Relaxed structures: P4/mbm Hf3Si2(110) on Fm-3m TiN(100)

3 cells of Hf3Si2(110) on 12 of TiN(100), with [001] along [01-5]; the film is strained by +2.8% and −3.2% in the plane and +0.4% along its normal. The learned potential PET-MAD placed the film on the substrate, for up to three pairs of terminations. DFT then relaxed up to 6 Å on each side of the interface, with the rest of the substrate held and the rest of the film rigid, and the same atoms of each slab alone.

The interface (54 Hf, 72 N, 36 Si and 72 Ti atoms), relaxed in r2SCAN+rVV10:
234
Lattice="5.9858 8.9787 0 -5.9858 8.9787 0 0 0 40.32" pbc="T T F"
N 0.001 2.993 6.948
N -2.992 5.985 6.948
N 0.001 5.985 6.948
N 2.994 5.985 6.948
N -5.984 8.978 6.948
N -2.991 8.978 6.948
N 0.001 8.978 6.948
N 2.994 8.978 6.948
N -2.992 11.971 6.948
N 0.001 11.971 6.948
N 2.994 11.971 6.948
N 0.001 14.964 6.948
Ti -1.496 4.487 7.131
Ti 1.496 4.487 7.131
Ti -4.489 7.48 7.131
Ti -1.496 7.48 7.131
Ti 1.496 7.48 7.131
Ti 4.489 7.48 7.131
Ti -4.489 10.473 7.131
Ti -1.496 10.473 7.131
Ti 1.497 10.473 7.131
Ti 4.489 10.473 7.131
Ti -1.496 13.466 7.131
Ti 1.496 13.466 7.131
Ti -0.002 2.991 9.132
N -1.497 4.488 9.112
N 1.496 4.488 9.112
Ti -2.995 5.984 9.132
Ti -0.002 5.984 9.132
Ti 2.991 5.984 9.132
N -4.49 7.48 9.112
N -1.497 7.481 9.112
N 1.496 7.481 9.112
N 4.489 7.481 9.112
Ti -2.995 8.977 9.132
Ti -0.002 8.977 9.132
Ti 2.991 8.977 9.132
Ti 5.984 8.977 9.132
N -4.49 10.473 9.112
N -1.497 10.473 9.112
N 1.496 10.473 9.112
N 4.489 10.473 9.112
Ti -2.995 11.969 9.132
Ti -0.002 11.969 9.132
Ti 2.991 11.969 9.132
N -1.497 13.466 9.112
N 1.496 13.466 9.112
Ti -0.002 14.962 9.132
N -0.001 2.992 11.241
Ti -1.499 4.489 11.212
Ti 1.494 4.489 11.212
N -2.993 5.984 11.241
N -0.001 5.984 11.241
N 2.992 5.984 11.241
Ti -4.492 7.482 11.212
Ti -1.499 7.482 11.212
Ti 1.494 7.482 11.212
Ti 4.487 7.482 11.212
N -2.993 8.977 11.241
N -0.001 8.977 11.241
N 2.992 8.977 11.241
N 5.985 8.977 11.241
Ti -4.492 10.475 11.212
Ti -1.499 10.475 11.212
Ti 1.494 10.475 11.212
Ti 4.487 10.475 11.212
N -2.993 11.97 11.241
N -0.001 11.97 11.241
N 2.992 11.97 11.241
Ti -1.499 13.468 11.212
Ti 1.494 13.468 11.212
N -0.001 14.963 11.241
Ti -0.006 3.001 13.344
N -1.501 4.492 13.34
N 1.485 4.498 13.325
Ti -2.998 5.981 13.344
Ti 2.973 5.998 13.349
N -4.489 7.478 13.301
N -1.499 7.477 13.335
N 1.488 7.485 13.333
N 4.479 7.484 13.317
Ti -2.982 8.976 13.329
Ti 5.981 8.978 13.332
N -4.49 10.479 13.297
N -1.49 10.469 13.322
N 1.499 10.469 13.338
N 4.483 10.48 13.322
Ti -2.989 11.975 13.334
Ti 0.011 11.962 13.341
Ti 2.996 11.969 13.346
N -1.501 13.466 13.299
N 1.5 13.461 13.322
Ti -0.011 14.961 13.333
Ti -0.013 5.996 13.357
Ti 0.006 8.967 13.356
Ti 2.99 8.978 13.36
N -0.007 0.011 15.366
N -0.007 3.012 15.438
N -3.004 5.977 15.447
N 2.981 5.985 15.414
Ti -4.505 7.471 15.43
Ti 4.457 7.489 15.448
N -2.989 8.978 15.391
Ti -4.483 10.496 15.407
N -2.993 11.974 15.389
N 0.007 11.956 15.427
Ti -1.508 13.456 15.408
N -0.005 14.95 15.374
Ti -1.506 4.5 15.481
Ti 1.463 4.51 15.467
N -0.017 5.988 15.491
Ti -1.504 7.466 15.482
Ti 1.477 7.479 15.452
N 0.001 8.973 15.477
N 2.993 8.987 15.456
Ti -1.462 10.459 15.472
Ti 1.51 10.467 15.469
Ti 4.489 10.507 15.451
N 2.996 11.97 15.478
Ti 1.507 13.442 15.454
Ti 0.005 0.077 17.339
Ti -0.077 14.908 17.348
Ti 2.897 6 17.429
Ti -2.983 8.969 17.392
Ti -2.958 11.978 17.388
Ti -0.01 3.053 17.482
Ti -3.048 5.932 17.494
N -4.583 7.479 17.482
Ti 2.991 9.036 17.497
N -4.439 10.491 17.464
Ti 0.081 11.918 17.459
N -1.523 13.459 17.478
N 1.46 4.518 17.617
Ti -0.101 6.028 17.595
Ti 0.059 8.912 17.559
N -1.421 10.455 17.591
N 4.552 10.481 17.636
Ti 3.031 11.955 17.577
N 1.472 13.447 17.619
N -1.526 4.498 17.709
N -1.616 7.479 17.67
N 4.482 7.482 17.691
N 1.548 10.455 17.697
N 1.512 7.485 17.755
Hf 0.595 16.453 19.499
Hf -4.07 10.478 19.558
Hf -1.602 13.451 19.576
Hf 1.438 4.477 19.825
Hf 4.984 10.323 19.819
Hf -1.047 10.455 19.806
Hf 1.336 13.555 19.82
Hf 3.475 7.425 19.878
Hf -2.394 7.595 19.863
Hf -1.621 4.472 20.229
Hf 2.067 10.486 20.309
Hf 0.429 7.45 20.544
Si -2.758 11.942 21.331
Si -0.618 15.007 21.334
Si -4.669 8.919 21.418
Si 0.28 5.195 22.282
Si -1.599 6.713 22.303
Si 2.275 8.243 22.307
Si 0.321 9.732 22.287
Si 4.186 11.198 22.266
Si 2.338 12.724 22.263
Hf 2.914 5.541 22.438
Hf -0.301 12.426 22.428
Hf 0.834 2.503 22.452
Hf -4.22 6.433 22.468
Hf 4.881 8.499 22.474
Hf -2.29 9.424 22.488
Si -4.687 8.965 23.724
Si -2.704 11.967 23.677
Si -0.679 14.949 23.686
Hf -1.687 4.465 24.063
Hf 0.324 7.462 24.075
Hf 2.275 10.485 24.077
Hf -0.694 1.488 24.872
Hf 1.302 4.481 24.872
Hf -2.689 7.469 24.873
Hf 3.297 7.474 24.872
Hf -0.694 10.462 24.873
Hf 1.301 13.455 24.873
Hf -3.688 10.463 25.633
Hf -1.692 13.456 25.633
Hf 0.303 16.449 25.633
Si -0.693 5.973 26.126
Si 1.302 8.966 26.126
Si 3.297 11.959 26.126
Si 0.327 0.733 27.355
Hf -0.302 3.443 27.353
Si 2.322 3.726 27.355
Hf -3.08 5.511 27.352
Hf 1.693 6.436 27.353
Si 4.317 6.719 27.355
Si -3.712 8.225 27.352
Hf -1.085 8.504 27.352
Hf 3.688 9.429 27.353
Si -1.717 11.218 27.352
Hf 0.91 11.497 27.352
Si 0.279 14.211 27.352
Si -0.695 5.975 28.566
Si 1.301 8.968 28.566
Si 3.296 11.961 28.566
Hf -3.687 10.464 29.072
Hf -1.692 13.457 29.072
Hf 0.303 16.45 29.072
Hf -0.695 1.478 29.816
Hf 1.301 4.471 29.816
Hf -2.692 7.477 29.815
Hf 3.296 7.464 29.816
Hf -0.697 10.47 29.815
Hf 1.299 13.463 29.815
Hf -1.696 4.48 30.591
Hf 0.3 7.473 30.591
Hf 2.295 10.466 30.591
Si -4.686 8.968 31.058
Si -2.691 11.961 31.058
Si -0.696 14.954 31.058
Hf 0.902 2.508 32.312
Si 0.262 5.239 32.262
Hf 2.897 5.501 32.312
Hf -4.287 6.45 32.309
Si -1.654 6.71 32.267
Si 2.258 8.232 32.262
Hf 4.893 8.494 32.312
Hf -2.291 9.443 32.309
Si 0.341 9.703 32.267
Si 4.253 11.225 32.262
Hf -0.296 12.435 32.309
Si 2.336 12.696 32.267
Si -4.685 8.971 33.417
Si -2.69 11.964 33.417
Si -0.695 14.956 33.417

The strained slab of P4/mbm Hf3Si2(110) alone (54 Hf and 36 Si atoms), relaxed in r2SCAN+rVV10:
90
Lattice="5.9858 8.9787 0 -5.9858 8.9787 0 0 0 28" pbc="T T F"
Hf -3.731 10.471 6.914
Hf -1.737 13.464 6.913
Hf 0.257 16.452 6.914
Hf -0.726 1.454 7.574
Hf 1.268 4.445 7.575
Hf 3.265 7.441 7.575
Hf -2.745 7.513 7.574
Hf -0.751 10.503 7.574
Hf 1.244 13.497 7.574
Hf -1.737 4.483 8.349
Hf 0.258 7.476 8.349
Hf 2.254 10.469 8.349
Si -4.729 8.972 8.831
Si -2.734 11.966 8.832
Si -0.739 14.958 8.832
Hf 0.867 2.514 10.025
Si 0.24 5.208 10.006
Hf 2.861 5.507 10.025
Si -1.718 6.751 10.007
Si 2.236 8.201 10.006
Hf 4.857 8.5 10.025
Hf -2.344 9.445 10.025
Si 0.277 9.743 10.007
Si 4.231 11.194 10.006
Hf -0.349 12.438 10.025
Si 2.272 12.736 10.007
Hf 1.647 15.431 10.024
Si -4.729 8.972 11.27
Si -2.734 11.965 11.27
Si -0.739 14.958 11.27
Hf -1.736 4.482 11.736
Hf 0.259 7.475 11.736
Hf 2.255 10.468 11.736
Hf -0.738 1.493 12.512
Hf 1.257 4.486 12.512
Hf -2.734 7.474 12.513
Hf 3.252 7.478 12.512
Hf -0.739 10.467 12.513
Hf 1.257 13.46 12.513
Hf -3.732 10.468 13.274
Hf -1.737 13.461 13.274
Hf 0.258 16.454 13.274
Si -0.738 5.978 13.767
Si 1.257 8.971 13.767
Si 3.253 11.964 13.767
Si 0.282 0.738 14.995
Hf -0.347 3.447 14.994
Si 2.277 3.731 14.995
Hf -3.125 5.515 14.992
Hf 1.648 6.44 14.994
Si 4.273 6.724 14.995
Si -3.756 8.23 14.993
Hf -1.13 8.508 14.992
Hf 3.643 9.433 14.994
Si -1.761 11.222 14.993
Hf 0.865 11.501 14.992
Si 0.234 14.215 14.993
Si -0.739 5.98 16.206
Si 1.256 8.973 16.206
Si 3.251 11.966 16.206
Hf -3.732 10.469 16.712
Hf -1.737 13.462 16.712
Hf 0.259 16.454 16.712
Hf -0.739 1.483 17.456
Hf 1.256 4.476 17.456
Hf -2.737 7.481 17.456
Hf 3.251 7.469 17.456
Hf -0.741 10.474 17.456
Hf 1.254 13.467 17.456
Hf -1.74 4.485 18.232
Hf 0.255 7.478 18.232
Hf 2.25 10.47 18.232
Si -4.731 8.973 18.698
Si -2.736 11.966 18.698
Si -0.74 14.959 18.698
Si 0.218 5.244 19.902
Si -1.699 6.715 19.907
Si 2.213 8.237 19.902
Hf -2.336 9.447 19.95
Si 0.296 9.708 19.907
Si 4.208 11.23 19.902
Hf -0.341 12.44 19.95
Si 2.292 12.701 19.907
Hf 1.655 15.433 19.95
Hf 0.857 2.513 19.953
Hf 2.853 5.506 19.953
Hf 4.848 8.499 19.953
Si -4.73 8.975 21.057
Si -2.734 11.968 21.057
Si -0.739 14.961 21.057

The interface (54 Hf, 72 N, 36 Si and 72 Ti atoms), relaxed in r2SCAN+rVV10:
234
Lattice="5.9858 8.9787 0 -5.9858 8.9787 0 0 0 40.32" pbc="T T F"
N 0.001 2.993 7.266
N -2.992 5.985 7.266
N 0.001 5.985 7.266
N 2.994 5.985 7.266
N -5.984 8.978 7.266
N -2.991 8.978 7.266
N 0.001 8.978 7.266
N 2.994 8.978 7.266
N -2.992 11.971 7.266
N 0.001 11.971 7.266
N 2.994 11.971 7.266
N 0.001 14.964 7.266
Ti -1.496 4.487 7.449
Ti 1.496 4.487 7.449
Ti -4.489 7.48 7.449
Ti -1.496 7.48 7.449
Ti 1.496 7.48 7.449
Ti 4.489 7.48 7.449
Ti -4.489 10.473 7.449
Ti -1.496 10.473 7.449
Ti 1.497 10.473 7.449
Ti 4.489 10.473 7.449
Ti -1.496 13.466 7.449
Ti 1.496 13.466 7.449
Ti -0.002 2.991 9.45
N -1.497 4.488 9.43
N 1.496 4.488 9.43
Ti -2.995 5.984 9.45
Ti -0.002 5.984 9.45
Ti 2.991 5.984 9.45
N -4.49 7.48 9.43
N -1.497 7.481 9.43
N 1.496 7.481 9.43
N 4.489 7.481 9.43
Ti -2.995 8.977 9.45
Ti -0.002 8.977 9.45
Ti 2.991 8.977 9.45
Ti 5.984 8.977 9.45
N -4.49 10.473 9.43
N -1.497 10.473 9.43
N 1.496 10.473 9.43
N 4.489 10.473 9.43
Ti -2.995 11.969 9.45
Ti -0.002 11.969 9.45
Ti 2.991 11.969 9.45
N -1.497 13.466 9.43
N 1.496 13.466 9.43
Ti -0.002 14.962 9.45
Ti -1.499 4.489 11.53
Ti 1.494 4.489 11.53
Ti -4.492 7.482 11.53
Ti -1.499 7.482 11.53
Ti 1.494 7.482 11.53
Ti 4.487 7.482 11.53
Ti -4.492 10.475 11.53
Ti -1.499 10.475 11.53
Ti 1.494 10.475 11.53
Ti 4.487 10.475 11.53
Ti -1.499 13.468 11.53
Ti 1.494 13.468 11.53
N -0.001 2.992 11.559
N -2.993 5.984 11.559
N -0.001 5.984 11.559
N 2.992 5.984 11.559
N -2.993 8.977 11.559
N -0.001 8.977 11.559
N 2.992 8.977 11.559
N 5.985 8.977 11.559
N -2.993 11.97 11.559
N -0.001 11.97 11.559
N 2.992 11.97 11.559
N -0.001 14.963 11.559
Ti 0.014 2.984 13.646
N -1.498 4.489 13.622
N 1.5 4.487 13.644
Ti -3.01 5.993 13.645
Ti 0.003 5.989 13.65
N -1.503 7.482 13.645
N 1.495 7.484 13.633
N 1.495 10.472 13.633
N 4.494 10.474 13.644
Ti 2.987 11.966 13.649
N -1.498 13.467 13.645
N 1.49 13.469 13.644
Ti 2.992 5.985 13.651
N -4.496 7.485 13.65
N 4.491 7.483 13.657
Ti -5.983 8.977 13.662
Ti -2.998 8.979 13.663
Ti -0.006 8.982 13.651
Ti 2.995 8.975 13.651
N -4.486 10.471 13.65
N -1.502 10.473 13.657
Ti -2.994 11.97 13.655
Ti -0.003 11.971 13.651
Ti -0.002 14.964 13.655
N 0.015 2.989 15.745
Ti -1.498 4.489 15.684
N -3.012 5.988 15.745
N -0.005 5.983 15.737
N 2.997 5.99 15.736
Ti 1.503 7.496 15.726
Ti 1.486 10.46 15.725
N -0.009 11.966 15.736
N 2.994 11.974 15.736
N 0.002 0.002 15.774
Ti 1.494 4.491 15.776
Ti -4.514 7.49 15.797
Ti -1.52 7.474 15.779
Ti 4.483 7.49 15.821
N -3 8.976 15.775
N -0.018 8.975 15.767
N 3.007 8.981 15.767
Ti -4.468 10.466 15.797
Ti -1.495 10.466 15.821
Ti 4.508 10.484 15.778
N -2.987 11.969 15.77
Ti -1.499 13.467 15.777
Ti 1.495 13.466 15.775
N -0.01 14.967 15.77
N -1.498 4.49 17.699
Ti 3.022 11.965 17.749
Ti 0.077 2.988 17.802
Ti -3.074 5.99 17.802
Ti -0.033 5.993 17.75
Ti 2.983 5.951 17.79
N 1.461 7.505 17.761
Ti -2.963 8.941 17.843
Ti -0.072 8.91 17.827
Ti 3.06 9.046 17.827
Ti 5.951 9.015 17.841
N 1.529 10.452 17.76
Ti -2.972 11.996 17.824
Ti 0.008 12.006 17.789
Ti -0.025 14.937 17.823
N 1.475 4.505 17.93
N -4.556 7.484 17.898
N 4.445 7.5 17.946
N -4.428 10.471 17.9
N -1.456 10.456 17.945
N -1.498 13.467 17.906
N 1.513 13.452 17.928
N -1.54 7.433 17.991
N 4.528 10.524 17.987
Si -1.501 4.489 19.456
Si 1.617 7.256 19.517
Si 1.372 10.7 19.517
Hf -4.845 7.445 20.067
Hf -4.146 10.503 20.073
Hf -1.497 13.467 20.075
Hf 4.081 7.497 20.216
Hf -1.095 10.457 20.21
Hf -1.074 1.762 20.259
Hf 1.333 4.597 20.309
Hf -1.933 7.223 20.27
Hf 1.662 13.357 20.309
Hf 0.494 7.62 21.685
Hf 2.502 10.326 21.682
Hf -1.494 4.487 21.874
Si -2.65 11.958 21.882
Si -0.338 14.97 21.882
Si -4.467 8.962 22.104
Hf 3.18 5.522 23.066
Hf -0.181 12.426 23.065
Hf 1.048 2.523 23.162
Si 0.572 5.268 23.204
Hf -4.034 6.44 23.165
Si -1.445 6.785 23.216
Si 2.515 8.174 23.236
Hf 5.122 8.486 23.162
Hf -2.111 9.466 23.172
Si 0.492 9.773 23.24
Si 4.444 11.164 23.21
Si 2.427 12.678 23.204
Si -2.521 11.983 24.369
Si -0.465 14.944 24.368
Si -4.484 8.973 24.456
Hf -1.492 4.483 24.903
Hf 0.515 7.487 24.932
Hf 2.489 10.459 24.932
Hf -0.494 1.494 25.657
Hf 1.502 4.487 25.657
Hf -2.489 7.475 25.657
Hf 3.497 7.48 25.657
Hf -0.494 10.468 25.657
Hf 1.501 13.461 25.657
Hf -3.488 10.47 26.418
Hf -1.492 13.463 26.418
Hf 0.503 16.455 26.418
Si -0.493 5.98 26.911
Si 1.502 8.973 26.911
Si 3.497 11.965 26.911
Hf -0.102 3.449 28.138
Hf -2.881 5.517 28.137
Hf 1.893 6.442 28.138
Si -3.512 8.231 28.137
Hf -0.885 8.51 28.137
Hf 3.888 9.435 28.138
Si -5.459 9.718 28.14
Si -1.517 11.224 28.137
Hf 1.11 11.503 28.137
Si -3.464 12.711 28.14
Si 0.479 14.217 28.137
Si -1.469 15.704 28.14
Si -0.494 5.981 29.367
Si 1.502 8.974 29.367
Si 3.497 11.967 29.367
Hf -3.487 10.469 29.869
Hf -1.491 13.462 29.869
Hf 0.504 16.455 29.869
Hf -0.49 1.486 30.599
Hf 1.505 4.479 30.599
Hf -2.496 7.483 30.597
Hf 3.501 7.471 30.599
Hf -0.501 10.476 30.597
Hf 1.494 13.469 30.597
Hf -1.495 4.487 31.416
Hf 0.5 7.479 31.416
Hf 2.495 10.472 31.416
Si -4.485 8.972 31.946
Si -2.49 11.965 31.946
Si -0.494 14.958 31.946
Hf 1.068 2.58 32.945
Hf 3.063 5.573 32.945
Hf -4.053 6.391 32.944
Hf 5.058 8.566 32.945
Hf -2.057 9.384 32.944
Hf -0.062 12.377 32.944
Si 0.48 5.229 33.085
Si -1.473 6.733 33.092
Si 2.475 8.222 33.085
Si 0.523 9.726 33.092
Si 4.47 11.215 33.085
Si 2.518 12.719 33.092

The strained slab of P4/mbm Hf3Si2(110) alone (54 Hf and 36 Si atoms), relaxed in r2SCAN+rVV10:
90
Lattice="5.9858 8.9787 0 -5.9858 8.9787 0 0 0 26.88" pbc="T T F"
Si 2.444 5.982 6.649
Si 0.983 11.723 6.555
Si 3.413 12.032 6.771
Hf 0.617 16.639 7.247
Hf -3.547 10.286 7.251
Hf -1.382 13.386 7.321
Hf -0.55 1.479 7.921
Hf 1.332 4.137 7.984
Hf -2.455 7.524 7.955
Hf 3.675 7.749 7.969
Hf -0.607 10.231 7.954
Hf 1.639 13.771 7.998
Hf 0.6 7.375 8.677
Hf -1.517 4.484 8.765
Hf 2.423 10.523 8.752
Si -2.517 11.878 9.162
Si -0.463 15.053 9.166
Si -4.49 8.984 9.291
Si 0.499 5.186 10.429
Hf 3.128 5.48 10.367
Si -1.434 6.748 10.401
Si 2.484 8.206 10.425
Si 0.505 9.706 10.42
Si 4.448 11.207 10.419
Hf -0.133 12.461 10.389
Si 2.493 12.753 10.445
Hf 1.096 2.5 10.472
Hf -4.079 6.491 10.482
Hf 5.098 8.521 10.48
Hf -2.106 9.429 10.48
Si -4.487 8.975 11.705
Si -2.483 11.974 11.666
Si -0.509 14.952 11.663
Hf 0.516 7.462 12.137
Hf 2.481 10.473 12.149
Hf -1.496 4.489 12.154
Hf -0.497 1.493 12.921
Hf 1.498 4.486 12.921
Hf -2.493 7.474 12.921
Hf 3.494 7.479 12.921
Hf -0.497 10.467 12.921
Hf 1.498 13.46 12.921
Hf -3.491 10.468 13.682
Hf -1.496 13.461 13.682
Hf 0.5 16.454 13.682
Si -0.497 5.978 14.175
Si 1.499 8.971 14.175
Si 3.494 11.964 14.175
Hf -0.106 3.447 15.402
Hf -2.884 5.516 15.4
Hf 1.89 6.44 15.402
Si -3.515 8.23 15.401
Hf -0.889 8.509 15.4
Hf 3.885 9.433 15.402
Si -5.462 9.717 15.403
Si -1.52 11.223 15.401
Hf 1.107 11.501 15.4
Si -3.467 12.71 15.403
Si 0.475 14.216 15.401
Si -1.472 15.702 15.403
Si -0.497 5.98 16.63
Si 1.498 8.973 16.63
Si 3.494 11.966 16.63
Hf -3.49 10.468 17.132
Hf -1.495 13.461 17.132
Hf 0.501 16.454 17.132
Hf -0.493 1.484 17.863
Hf 1.502 4.477 17.863
Hf -2.5 7.481 17.86
Hf 3.497 7.47 17.863
Hf -0.504 10.474 17.86
Hf 1.491 13.467 17.86
Hf -1.498 4.485 18.68
Hf 0.497 7.478 18.68
Hf 2.492 10.471 18.68
Si -4.488 8.97 19.21
Si -2.493 11.963 19.21
Si -0.497 14.956 19.21
Hf 1.064 2.579 20.209
Hf 3.06 5.572 20.209
Hf -4.056 6.389 20.208
Hf 5.055 8.565 20.209
Hf -2.061 9.382 20.208
Hf -0.065 12.375 20.208
Si 0.477 5.228 20.349
Si 2.472 8.221 20.349
Si 4.467 11.214 20.349
Si -1.476 6.731 20.355
Si 0.52 9.724 20.355
Si 2.515 12.717 20.355

The interface (54 Hf, 72 N, 36 Si and 72 Ti atoms), relaxed in r2SCAN+rVV10:
234
Lattice="5.9858 8.9787 0 -5.9858 8.9787 0 0 0 40.32" pbc="T T F"
N 0.001 2.993 6.968
N -2.992 5.985 6.968
N 0.001 5.985 6.968
N 2.994 5.985 6.968
N -5.984 8.978 6.968
N -2.991 8.978 6.968
N 0.001 8.978 6.968
N 2.994 8.978 6.968
N -2.992 11.971 6.968
N 0.001 11.971 6.968
N 2.994 11.971 6.968
N 0.001 14.964 6.968
Ti -1.496 4.487 7.15
Ti 1.496 4.487 7.15
Ti -4.489 7.48 7.15
Ti -1.496 7.48 7.15
Ti 1.496 7.48 7.15
Ti 4.489 7.48 7.15
Ti -4.489 10.473 7.15
Ti -1.496 10.473 7.15
Ti 1.497 10.473 7.15
Ti 4.489 10.473 7.15
Ti -1.496 13.466 7.15
Ti 1.496 13.466 7.15
N -1.497 4.488 9.131
N 1.496 4.488 9.131
N -4.49 7.48 9.131
N -1.497 7.481 9.131
N 1.496 7.481 9.131
N 4.489 7.481 9.131
N -4.49 10.473 9.131
N -1.497 10.473 9.131
N 1.496 10.473 9.131
N 4.489 10.473 9.131
N -1.497 13.466 9.131
N 1.496 13.466 9.131
Ti -0.002 2.991 9.151
Ti -2.995 5.984 9.151
Ti -0.002 5.984 9.151
Ti 2.991 5.984 9.151
Ti -2.995 8.977 9.151
Ti -0.002 8.977 9.151
Ti 2.991 8.977 9.151
Ti 5.984 8.977 9.151
Ti -2.995 11.969 9.151
Ti -0.002 11.969 9.151
Ti 2.991 11.969 9.151
Ti -0.002 14.962 9.151
Ti -1.499 4.489 11.231
Ti 1.494 4.489 11.231
Ti -4.492 7.482 11.231
Ti -1.499 7.482 11.231
Ti 1.494 7.482 11.231
Ti 4.487 7.482 11.231
Ti -4.492 10.475 11.231
Ti -1.499 10.475 11.231
Ti 1.494 10.475 11.231
Ti 4.487 10.475 11.231
Ti -1.499 13.468 11.231
Ti 1.494 13.468 11.231
N -0.001 2.992 11.261
N -2.993 5.984 11.261
N -0.001 5.984 11.261
N 2.992 5.984 11.261
N -2.993 8.977 11.261
N -0.001 8.977 11.261
N 2.992 8.977 11.261
N 5.985 8.977 11.261
N -2.993 11.97 11.261
N -0.001 11.97 11.261
N 2.992 11.97 11.261
N -0.001 14.963 11.261
N -1.498 4.491 13.342
N 1.502 4.488 13.341
N -4.491 7.482 13.344
N 1.495 7.482 13.329
N -4.488 10.471 13.333
N -1.5 10.473 13.329
N 1.488 10.476 13.341
N 4.487 10.473 13.342
N -1.496 13.469 13.329
N 1.492 13.471 13.333
Ti -0.003 2.987 13.375
Ti -2.992 5.991 13.369
Ti -0.006 5.979 13.357
Ti 3.004 5.986 13.355
N -1.504 7.484 13.353
N 4.494 7.479 13.353
Ti -2.999 8.977 13.383
Ti -0.015 8.978 13.355
Ti 2.997 8.984 13.357
Ti 5.982 8.972 13.369
Ti -2.992 11.968 13.364
Ti -0.004 11.974 13.364
Ti 2.993 11.977 13.375
Ti 0.003 14.965 13.383
N 0.006 5.98 15.441
Ti 1.495 7.482 15.393
N 2.983 8.985 15.441
Ti -4.503 10.456 15.447
Ti -1.518 10.483 15.425
Ti -1.48 13.459 15.425
Ti 1.507 13.487 15.447
N 0.008 2.99 15.451
Ti -1.495 4.481 15.469
Ti 1.529 4.503 15.482
N -2.987 5.987 15.505
N 3.011 5.986 15.486
Ti -4.491 7.482 15.46
Ti -1.488 7.463 15.497
Ti 4.476 7.502 15.497
N -2.993 8.966 15.513
N -0.022 8.979 15.485
N 5.977 8.977 15.505
Ti 1.461 10.462 15.483
Ti 4.483 10.483 15.469
N -2.99 11.97 15.476
N -0.007 11.973 15.477
N 2.981 11.974 15.451
N -0.004 14.977 15.513
N 1.495 7.482 17.381
Ti 0.158 2.953 17.471
N -1.448 4.445 17.51
Ti 0.056 6 17.492
Ti -3.016 8.999 17.545
Ti 2.934 8.965 17.493
N -1.522 10.492 17.505
N 4.438 10.52 17.51
Ti -2.966 11.952 17.548
Ti -0.031 11.992 17.548
Ti 2.831 12.011 17.471
N -1.475 13.451 17.505
Ti 0.02 14.944 17.545
N 1.573 4.501 17.646
Ti 3.123 5.934 17.591
Ti -3.04 6.053 17.63
N -4.491 7.482 17.57
Ti -5.942 8.912 17.63
Ti -0.134 9.031 17.591
N -4.485 10.449 17.561
N 1.416 10.463 17.647
N 1.489 13.494 17.562
N -1.487 7.454 17.686
N 4.477 7.511 17.685
Si 1.494 7.483 19.194
Si -0.936 4.399 19.285
Si 3.924 10.567 19.285
Hf 1.699 4.882 20.062
Hf 1.289 10.085 20.062
Hf -0.972 7.094 20.159
Hf 3.96 7.873 20.161
Si -3.318 11.295 20.347
Si 0.32 12.65 20.347
Si -3.561 6.686 20.387
Si -5.422 8.282 20.387
Si -1.385 9.817 20.371
Si -1.613 14.129 20.371
Hf 0.026 1.999 20.611
Hf 2.961 12.969 20.61
Si 1.494 7.484 21.582
Si -0.514 4.532 21.666
Si 3.501 10.437 21.666
Hf -3.439 8.989 21.986
Hf 0.441 14.958 21.985
Hf -1.499 11.973 22.158
Hf 1.54 3.047 22.848
Hf 3.469 5.986 22.824
Hf -0.481 8.982 22.824
Hf 1.448 11.921 22.849
Hf -2.497 6.007 22.856
Hf 5.484 8.961 22.856
Hf -1.499 2.995 23.609
Hf 0.497 6.021 23.607
Hf 2.49 8.948 23.607
Si -4.491 7.484 24.049
Si -2.501 10.441 24.096
Si -0.496 13.505 24.096
Si 0.472 3.749 25.316
Si -1.475 5.236 25.319
Si 2.467 6.742 25.316
Hf -2.105 7.946 25.317
Si 0.52 8.229 25.319
Si 4.463 9.735 25.316
Hf -4.883 10.014 25.316
Hf -0.109 10.938 25.317
Si 2.515 11.222 25.319
Hf -2.887 13.007 25.316
Hf 1.886 13.931 25.317
Hf -0.892 16 25.316
Si -4.492 7.484 26.544
Si -2.497 10.477 26.544
Si -0.502 13.47 26.544
Hf -1.498 2.993 27.038
Hf 0.498 5.986 27.038
Hf 2.493 8.979 27.038
Hf 1.495 2.998 27.798
Hf -2.496 5.986 27.799
Hf 3.49 5.991 27.798
Hf -0.501 8.979 27.799
Hf 5.486 8.984 27.798
Hf 1.494 11.972 27.799
Hf -3.494 8.982 28.561
Hf -1.499 11.975 28.561
Hf 0.497 14.967 28.561
Si -0.499 4.491 29.032
Si 1.496 7.484 29.032
Si 3.491 10.476 29.032
Hf -0.107 1.969 30.264
Hf 1.888 4.962 30.264
Si -3.509 6.724 30.273
Hf -0.893 7.015 30.262
Hf 3.883 7.955 30.264
Si -5.473 8.246 30.277
Si -1.514 9.717 30.273
Hf 1.102 10.007 30.262
Si -3.477 11.239 30.277
Si 0.481 12.71 30.273
Hf 3.097 13 30.262
Si -1.482 14.232 30.277
Si -0.5 4.492 31.456
Si 1.495 7.485 31.456
Si 3.49 10.478 31.456
Hf -3.494 8.98 31.923
Hf -1.498 11.973 31.923
Hf 0.497 14.966 31.923
Hf 1.485 3.019 32.746
Hf -2.488 5.963 32.745
Hf 3.48 6.012 32.746
Hf -0.493 8.956 32.745
Hf 5.475 9.005 32.746
Hf 1.502 11.949 32.745
Hf -1.503 3.001 33.369
Hf 0.492 5.994 33.369
Hf 2.488 8.986 33.369
